Relaxed structures: P21/m Ir4Si5(100) on Fm-3m ZrO2(111)

1 cell of Ir4Si5(100) on 4 of ZrO2(111), with [010] along [10-1]; the film is strained by +0.8% and −0.5% in the plane and +0.1% along its normal. The learned potential PET-MAD placed the film on the substrate, for up to three pairs of terminations. DFT then relaxed up to 6 Å on each side of the interface, with the rest of the substrate held and the rest of the film rigid, and the same atoms of each slab alone.

The interface (16 Ir, 56 O, 20 Si and 28 Zr atoms), relaxed in r2SCAN+rVV10:
120
Lattice="3.5926 0 0 0 12.4452 0 0 0 46.08" pbc="T T F"
O 0.003 2.074 7.138
O 1.799 5.186 7.138
O 0.003 8.297 7.138
O 1.799 11.408 7.138
Zr 1.795 3.103 7.932
Zr 3.591 6.214 7.932
Zr 1.795 9.326 7.932
Zr 3.591 12.437 7.932
O 1.798 1.035 8.672
O 0.002 4.146 8.672
O 1.798 7.258 8.672
O 0.002 10.369 8.672
O 1.797 3.109 10.079
O 0.001 6.221 10.079
O 1.797 9.332 10.079
O 0.001 12.443 10.079
Zr 1.792 1.035 10.825
Zr 3.588 4.146 10.825
Zr 1.792 7.257 10.825
Zr 3.588 10.369 10.825
O 0.001 2.072 11.554
O 1.797 5.184 11.554
O 0.001 8.295 11.554
O 1.797 11.406 11.554
O 1.796 1.037 13.024
O 0 4.148 13.024
O 1.796 7.26 13.024
O 0 10.371 13.024
Zr 0 2.074 13.757
Zr 1.796 5.186 13.757
Zr 0 8.297 13.757
Zr 1.796 11.408 13.757
O 0 0 14.49
O 1.796 3.111 14.49
O 0 6.223 14.49
O 1.796 9.334 14.49
O 0 2.074 15.957
O 1.796 5.186 15.957
O 0 8.297 15.957
O 1.796 11.408 15.957
Zr 0 0 16.691
Zr 1.796 3.111 16.691
Zr 0 6.223 16.691
Zr 1.796 9.334 16.691
O 1.796 1.037 17.424
O 0 4.148 17.424
O 1.796 7.26 17.424
O 0 10.371 17.424
O 0 0 18.89
O 1.796 3.111 18.89
O 0 6.223 18.89
O 1.796 9.334 18.89
Zr 1.796 1.037 19.624
Zr 0 4.148 19.624
Zr 1.796 7.26 19.624
Zr 0 10.371 19.624
O 0 2.074 20.357
O 1.796 5.186 20.357
O 0 8.297 20.357
O 1.796 11.408 20.357
O 0 4.07 21.771
O 0 10.32 21.799
O 1.797 1.123 21.902
O 1.797 7.351 21.854
Zr 1.797 11.397 22.514
Zr 0 2.143 22.57
Zr 1.797 5.241 22.558
Zr 0 8.24 22.598
O 0 6.137 23.135
O 0 12.355 23.241
O 1.797 3.304 23.405
O 1.797 9.4 23.371
O 0 1.981 24.678
O 0.001 8.138 24.746
O 1.797 11.504 24.74
O 1.797 5.556 25.004
Zr 1.797 9.425 25.433
Zr 0 12.413 25.364
Zr 1.797 3.192 25.511
Zr 0.001 6.268 25.852
O 0 4.144 26.018
O 0.001 10.343 26.12
O 1.797 1.054 26.193
O 1.797 7.629 26.597
Si 1.797 1.515 27.855
Ir 0.003 3.303 28.207
Si 1.798 7.328 28.281
Ir 0.001 6.054 28.994
Ir 0.001 0.45 29.143
Ir 0.001 8.858 29.351
Si 1.798 4.288 29.517
Si 0.002 2.45 30.331
Si 0.001 11.023 30.558
Si 1.797 0.531 30.748
Si 1.797 9.266 30.681
Si 0.002 7.297 31.208
Ir 1.798 5.591 31.551
Ir 1.798 2.766 31.706
Ir 1.797 11.079 32.265
Si 0.003 4.478 32.736
Ir 1.798 8.159 32.718
Si 1.798 0.862 33.269
Si 0 9.725 33.541
Ir 0.003 2.382 33.995
Si 1.801 6.099 34.01
Ir 0 11.937 34.547
Ir 0.002 7.806 35.033
Ir 0.003 4.977 35.157
Si 1.802 3.24 35.485
Si 0.001 1.333 36.072
Si 0.005 10.05 36.091
Si 1.797 12.005 36.303
Si 1.8 8.133 36.405
Si 0.001 6.276 37.196
Ir 1.796 1.726 37.444
Ir 1.797 4.557 37.532
Ir 1.801 10.078 37.662
Si 0.002 3.322 38.332
Ir 1.795 7.231 38.5
Si 0.001 8.797 38.947

The strained slab of P21/m Ir4Si5(100) alone (16 Ir and 20 Si atoms), relaxed in r2SCAN+rVV10:
36
Lattice="3.5926 0 0 0 12.4452 0 0 0 25.6" pbc="T T F"
Si 1.803 1.786 7.216
Ir 0.007 3.369 7.659
Si 1.803 7.206 7.811
Ir 0.007 0.492 8.486
Ir 0.007 6.032 8.632
Ir 0.006 8.838 8.731
Si 1.804 4.292 8.994
Si 0.007 2.429 9.737
Si 0.006 11.031 9.881
Si 1.803 0.528 10.09
Si 1.803 9.26 10.074
Si 0.007 7.331 10.673
Ir 1.804 5.584 11.034
Ir 1.804 2.756 11.109
Ir 1.802 11.091 11.624
Ir 1.803 8.182 12.138
Si 0.008 4.486 12.174
Si 1.803 0.859 12.654
Si 0.005 9.736 12.96
Ir 0.008 2.393 13.414
Si 1.806 6.109 13.428
Ir 0.005 11.947 13.966
Ir 0.007 7.817 14.452
Ir 0.008 4.987 14.576
Si 1.807 3.251 14.904
Si 0.006 1.344 15.49
Si 0.01 10.06 15.509
Si 1.802 12.016 15.722
Si 1.805 8.144 15.823
Si 0.006 6.286 16.614
Ir 1.801 1.736 16.863
Ir 1.803 4.568 16.951
Ir 1.806 10.089 17.081
Si 0.007 3.333 17.751
Ir 1.8 7.241 17.918
Si 0.006 8.807 18.365
